Relaxed surfaces of HfCoN2 (P3m1)

Miller indices refer to the conventional cell with roughly a = 3.2 Å, c = 5.1 Å. A slab's termination, or an adsorbate's site, needn't be the most stable one. Unless it was free, the lattice is the bulk crystal's, which may come from another functional.

A (0001) slab (4 Co, 4 Hf and 8 N atoms), relaxed in r2SCAN with the first 8 atoms held:
16
Lattice="3.234 0 0 0 5.5852 0 0 0 23.3803" pbc="T T F"
N 0 1.853 9.851
N 1.617 4.645 9.851
Co 1.617 0.893 10.738
Co 0 3.686 10.738
N 1.617 0.887 12.642
N 0 3.679 12.642
Hf 1.617 2.739 13.653
Hf 0 5.532 13.653
N 1.617 0.932 7.488
N 0 3.725 7.488
Hf 0 0.002 8.258
Hf 1.617 2.794 8.258
N 0 1.83 15.066
N 1.617 4.622 15.066
Co 1.617 0.877 15.689
Co 0 3.669 15.689

A (01-11) slab (10 Co, 10 Hf and 20 N atoms), relaxed in r2SCAN with the first 16 atoms held:
40
Lattice="6.0744 0 0 1.7424 6.2142 0 0 0 27.302" pbc="T T F"
Co 3.589 0.686 12.421
Co 4.46 3.794 12.421
N 2.844 2.542 12.805
N 3.715 5.65 12.805
Hf 0.846 1.444 12.997
Hf 1.717 4.551 12.997
N 5.2 0.24 13.331
N 6.071 3.347 13.331
Co 2.738 2.593 14.881
Co 3.609 5.7 14.881
N 1.122 1.342 15.266
N 1.994 4.449 15.266
Hf 5.199 0.244 15.457
Hf 6.07 3.351 15.457
N 4.349 2.147 15.791
N 5.221 5.254 15.791
N 6.208 5.124 8.011
Co 7.756 6.208 8.024
N 5.324 1.69 8.083
Hf 3.339 0.754 8.18
Hf 4.537 3.745 8.255
N 3.419 5.65 8.347
N 2.713 2.688 8.399
Co 5.289 1.791 10.028
Co 6.195 5.068 10.016
N 3.582 0.67 10.326
N 4.591 3.738 10.342
Hf 2.508 2.673 10.435
Hf 3.385 5.752 10.519
N 0.834 1.441 10.889
N 1.701 4.552 10.897
Co 1.089 0.849 17.315
Co 1.967 4.741 17.32
N 5.39 0.196 17.675
N 6.282 3.471 17.81
Hf 5.061 5.281 17.831
Hf 4.457 2.13 17.854
N 2.659 1.048 18.3
N 3.434 3.955 18.26
Co 1.843 2.758 18.488

A (01-12) slab (6 Co, 6 Hf and 12 N atoms, net moment 0.1 μB), relaxed in r2SCAN with the first 8 atoms held:
24
Lattice="3.234 0 0 0 7.6082 0 0 0 24.9252" pbc="T T F"
N 1.617 2.062 11.275
Hf 0 0.686 11.385
Co 0 5.411 11.763
N 1.617 6.719 11.758
N 0 4.12 13.162
Hf 1.617 2.744 13.272
N 0 1.169 13.645
Co 1.617 7.47 13.651
N 1.617 5.491 7.518
Hf 0 4.239 7.756
N 1.617 2.629 7.999
Co 0 1.564 8.256
N 0 0.05 9.363
Hf 1.617 6.31 9.39
N 0 4.702 9.817
Co 1.617 3.367 9.92
Hf 0 4.826 15.14
N 1.617 6.207 15.055
N 1.617 3.222 15.549
Co 0 1.896 15.628
N 0 0.564 16.918
Hf 1.617 6.896 17.002
Co 1.617 4.116 17.298
N 0 5.231 17.365

A (01-13) slab (14 Co, 14 Hf and 28 N atoms, net moment 0.8 μB), relaxed in r2SCAN with the first 20 atoms held:
56
Lattice="6.4539 0 0 1.5729 9.8358 0 0 0 25.0803" pbc="T T F"
Hf 1.619 4.534 10.803
Hf 4.846 4.534 10.803
N 3.216 3.029 11.452
N 6.443 3.029 11.452
Co 1.63 1.782 11.728
Co 4.857 1.782 11.728
N 1.602 8.24 11.889
N 4.829 8.24 11.889
Hf 3.226 6.92 12.266
Hf 6.452 6.92 12.266
N 1.595 5.415 12.915
N 4.822 5.415 12.915
Co 3.236 4.168 13.191
Co 6.463 4.168 13.191
N 1.635 0.79 13.352
N 4.862 0.79 13.352
Hf 1.605 9.306 13.729
Hf 4.832 9.306 13.729
N 3.202 7.801 14.378
N 6.429 7.801 14.378
N 3.237 0.993 7.549
N 6.472 0.963 7.544
Hf 6.423 9.702 8.033
Hf 3.219 9.695 8.051
N 4.814 8.074 8.567
N 1.54 8.053 8.703
N 1.61 3.542 9.004
N 4.847 3.54 9.006
Hf 3.23 2.339 9.149
Hf 6.459 2.323 9.147
Co 6.4 7.147 9.084
Co 3.24 7.163 9.096
N 1.635 0.671 9.987
N 4.856 0.667 9.987
Co 1.611 9.311 10.341
N 6.45 5.893 10.433
Co 4.848 9.342 10.361
N 3.212 5.877 10.451
Co 1.627 6.537 14.739
Co 4.849 6.534 14.736
N 3.235 3.207 14.827
N 6.462 3.206 14.827
Hf 1.632 1.858 15.155
Hf 4.858 1.859 15.155
N 3.247 0.359 15.911
N 6.473 0.358 15.911
Co 3.224 9.045 15.934
Co 6.45 9.043 15.934
N 1.625 5.481 16.294
N 4.852 5.48 16.295
Hf 3.257 4.279 16.583
Hf 6.483 4.278 16.583
N 1.513 2.628 17.318
N 4.74 2.629 17.317
Co 3.128 1.632 17.443
Co 6.355 1.63 17.442
